Relaxed surfaces of Cu3V2O8 (P-1)

Miller indices refer to the conventional cell with roughly a = 5.1 Å, b = 5.4 Å, c = 6.5 Å, alpha = 69.4°, beta = 88.0°, gamma = 68.7°. A slab's termination, or an adsorbate's site, needn't be the most stable one. Unless it was free, the lattice is the bulk crystal's, which may come from another functional.

A (011) slab (12 Cu, 32 O and 8 V atoms), relaxed in r2SCAN+U:
52
Lattice="6.8184 0 0 -2.6126 9.9073 0 0 0 23.5482" pbc="T T F"
O 0.76 0.269 6.654
O -0.538 5.217 6.656
Cu 0.4 2.104 6.898
Cu -0.913 7.05 6.893
O 2.027 2.84 7.149
O 5.43 2.588 7.21
O 4.12 7.544 7.207
O 0.709 7.793 7.154
O 3.691 4.842 7.301
O 2.377 9.795 7.296
V 5.251 4.31 7.621
V 3.938 9.266 7.618
Cu 4.277 1.361 8.219
Cu 2.972 6.316 8.218
V 2.172 3.384 8.783
V 0.859 8.336 8.787
O 3.113 0.097 9.109
O 1.809 5.051 9.107
O 3.762 2.839 9.323
O -1.155 4.707 9.271
O 2.452 7.792 9.322
O -2.47 9.665 9.268
O 1.049 2.486 9.627
O -0.26 7.44 9.638
Cu 1.42 0.679 10.361
Cu 0.121 5.629 10.363
Cu 4.962 3.47 10.686
Cu 3.654 8.422 10.682
O 5.337 1.659 11.415
O 4.032 6.614 11.412
O 2.623 1.309 11.722
O 1.322 6.261 11.724
O -0.577 4.389 11.779
O -1.887 9.345 11.774
O 3.275 4.049 11.939
O 1.963 9.003 11.938
V 4.214 0.763 12.26
V 2.913 5.717 12.262
Cu 2.11 2.787 12.828
Cu 0.8 7.737 12.826
V -0.165 4.787 13.429
V -1.476 9.745 13.423
O 1.399 4.262 13.748
O 0.083 9.21 13.746
O 0.957 1.56 13.835
O -0.348 6.509 13.839
O 4.359 1.306 13.894
O 3.063 6.263 13.895
Cu 5.987 2.038 14.146
Cu 4.685 7.006 14.152
O 5.63 3.874 14.393
O 4.311 8.84 14.388

A (011) slab with CO added as an adsorbate (1 C, 12 Cu, 33 O and 8 V atoms), relaxed in r2SCAN+U with the first 14 atoms held:
54
Lattice="6.8184 0 0 -2.6126 9.9073 0 0 0 23.5482" pbc="T T F"
O 0.76 0.269 6.654
O -0.538 5.217 6.656
Cu 0.4 2.104 6.898
Cu -0.913 7.05 6.893
O 2.027 2.84 7.149
O 5.43 2.588 7.21
O 4.12 7.544 7.207
O 0.709 7.793 7.154
O 3.691 4.842 7.301
O 2.377 9.795 7.296
V 5.251 4.31 7.621
V 3.938 9.266 7.618
Cu 4.277 1.361 8.219
Cu 2.972 6.316 8.218
V 2.172 3.384 8.782
V 0.858 8.336 8.787
O 3.109 0.098 9.107
O 1.808 5.052 9.106
O 3.76 2.837 9.327
O -1.152 4.705 9.27
O 2.45 7.792 9.32
O -2.472 9.666 9.267
O 1.046 2.488 9.625
O -0.256 7.438 9.64
Cu 1.424 0.677 10.353
Cu 0.133 5.624 10.365
Cu 4.96 3.471 10.688
Cu 3.645 8.421 10.682
O 5.334 1.656 11.431
O 4.041 6.611 11.386
O 2.62 1.313 11.714
O 1.331 6.251 11.736
O -0.566 4.377 11.775
O -1.891 9.341 11.766
O 1.945 8.999 11.935
O 3.291 4.054 11.955
V 4.201 0.758 12.263
V 2.941 5.732 12.264
Cu 2.103 2.791 12.823
Cu 0.778 7.725 12.821
V -0.163 4.791 13.422
V -1.49 9.721 13.415
O 0.073 9.199 13.749
O 0.947 1.545 13.817
O 1.396 4.258 13.767
O -0.368 6.492 13.835
O 4.341 1.305 13.901
O 3.089 6.267 13.892
Cu 5.978 2.039 14.098
O 5.634 3.875 14.41
O 4.303 8.808 14.373
Cu 4.666 6.952 14.563
C 4.506 5.664 16.127
O 4.183 4.977 16.954

A (011) slab with H2O added as an adsorbate (12 Cu, 2 H, 33 O and 8 V atoms), relaxed in r2SCAN+U with the first 14 atoms held:
55
Lattice="6.8184 0 0 -2.6126 9.9073 0 0 0 23.5482" pbc="T T F"
O 0.76 0.269 6.654
O -0.538 5.217 6.656
Cu 0.4 2.104 6.898
Cu -0.913 7.05 6.893
O 2.027 2.84 7.149
O 5.43 2.588 7.21
O 4.12 7.544 7.207
O 0.709 7.793 7.154
O 3.691 4.842 7.301
O 2.377 9.795 7.296
V 5.251 4.31 7.621
V 3.938 9.266 7.618
Cu 4.277 1.361 8.219
Cu 2.972 6.316 8.218
V 2.174 3.383 8.783
V 0.855 8.339 8.785
O 3.105 0.102 9.105
O 1.811 5.049 9.107
O 3.764 2.837 9.329
O -1.145 4.695 9.271
O 2.449 7.801 9.31
O -2.471 9.672 9.266
O 1.052 2.488 9.632
O -0.256 7.437 9.639
Cu 1.43 0.672 10.355
Cu 0.13 5.622 10.362
Cu 4.965 3.465 10.692
Cu 3.648 8.42 10.674
O 4.044 6.59 11.283
O 5.343 1.647 11.442
O 2.629 1.304 11.719
O 1.321 6.239 11.734
O -0.551 4.359 11.785
O -1.89 9.334 11.774
O 1.946 8.987 11.932
O 3.314 4.053 11.955
V 2.962 5.746 12.218
V 4.208 0.745 12.269
Cu 2.126 2.802 12.817
Cu 0.776 7.707 12.824
V -0.13 4.791 13.418
V -1.469 9.728 13.414
O 0.089 9.191 13.746
O 0.976 1.555 13.808
O 1.432 4.275 13.774
O 3.122 6.332 13.807
O -0.385 6.468 13.84
O 4.351 1.292 13.909
Cu 6 2.005 14.083
O 5.69 3.844 14.442
O 4.329 8.844 14.406
Cu 4.627 7.006 14.669
H 4.949 4.758 15.546
H 3.585 5.314 16.049
O 4.525 5.538 16.008

A (011) slab with H2O added as an adsorbate (12 Cu, 2 H, 33 O and 8 V atoms), relaxed in r2SCAN+U with the first 14 atoms held:
55
Lattice="6.8184 0 0 -2.6126 9.9073 0 0 0 23.5482" pbc="T T F"
O 0.76 0.269 6.654
O -0.538 5.217 6.656
Cu 0.4 2.104 6.898
Cu -0.913 7.05 6.893
O 2.027 2.84 7.149
O 5.43 2.588 7.21
O 4.12 7.544 7.207
O 0.709 7.793 7.154
O 3.691 4.842 7.301
O 2.377 9.795 7.296
V 5.251 4.31 7.621
V 3.938 9.266 7.618
Cu 4.277 1.361 8.219
Cu 2.972 6.316 8.218
V 2.174 3.382 8.783
V 0.855 8.338 8.785
O 3.107 0.1 9.106
O 1.811 5.049 9.108
O 3.762 2.835 9.331
O -1.148 4.694 9.272
O 2.45 7.8 9.311
O -2.472 9.674 9.266
O 1.05 2.488 9.63
O -0.257 7.436 9.637
Cu 1.427 0.676 10.356
Cu 0.126 5.622 10.36
Cu 4.966 3.46 10.692
Cu 3.653 8.42 10.672
O 4.046 6.59 11.288
O 5.343 1.644 11.443
O 2.627 1.308 11.718
O 1.32 6.241 11.728
O -0.547 4.355 11.783
O -1.885 9.331 11.771
O 1.943 8.985 11.935
O 3.311 4.056 11.961
V 2.958 5.748 12.215
V 4.205 0.743 12.268
Cu 2.123 2.802 12.822
Cu 0.776 7.702 12.828
V -0.14 4.782 13.421
V -1.466 9.722 13.413
O 0.975 1.549 13.81
O 1.421 4.269 13.784
O 3.1 6.336 13.807
O -0.393 6.46 13.842
O 0.089 9.184 13.751
O 4.345 1.289 13.907
Cu 5.997 1.991 14.08
O 5.676 3.83 14.432
O 4.327 8.837 14.398
Cu 4.62 6.999 14.658
H 4.923 4.752 15.539
H 3.52 5.302 15.883
O 4.458 5.521 15.974

A (011) slab (12 Cu, 32 O and 8 V atoms), relaxed in r2SCAN+U with the first 14 atoms held:
52
Lattice="6.8184 0 0 -2.6126 9.9073 0 0 0 23.5482" pbc="T T F"
O 0.76 0.269 6.654
O -0.538 5.217 6.656
Cu 0.4 2.104 6.898
Cu -0.913 7.05 6.893
O 2.027 2.84 7.149
O 5.43 2.588 7.21
O 4.12 7.544 7.207
O 0.709 7.793 7.154
O 3.691 4.842 7.301
O 2.377 9.795 7.296
V 5.251 4.31 7.621
V 3.938 9.266 7.618
Cu 4.277 1.361 8.219
Cu 2.972 6.316 8.218
V 2.182 3.388 8.782
V 0.846 8.334 8.79
O 3.103 0.099 9.118
O 1.818 5.051 9.107
O 3.766 2.83 9.334
O -1.132 4.691 9.272
O 2.444 7.802 9.298
O -2.481 9.684 9.262
O 1.052 2.499 9.628
O -0.24 7.416 9.657
Cu 1.417 0.698 10.342
Cu 0.162 5.605 10.404
Cu 3.634 8.409 10.641
Cu 5.011 3.425 10.678
O 4.068 6.595 11.239
O 5.306 1.609 11.441
O -1.964 9.387 11.733
O 2.533 1.259 11.822
O -0.473 4.276 11.755
O 1.393 6.247 11.768
O 3.336 4.059 11.963
O 1.786 8.947 11.979
V 3.039 5.754 12.249
V 4.162 0.721 12.271
Cu 2.142 2.855 12.872
Cu 0.683 7.624 12.855
V -0.185 4.628 13.447
V -1.612 9.861 13.358
O 1.429 4.317 13.814
O -0.482 6.324 13.79
O 3.424 6.313 13.817
O 4.237 1.131 13.928
O 0.969 1.644 13.864
O -0.333 8.857 13.926
Cu -1.95 7.457 14.107
Cu 5.935 1.757 14.228
O 3.929 9.216 14.235
O 5.657 3.609 14.351
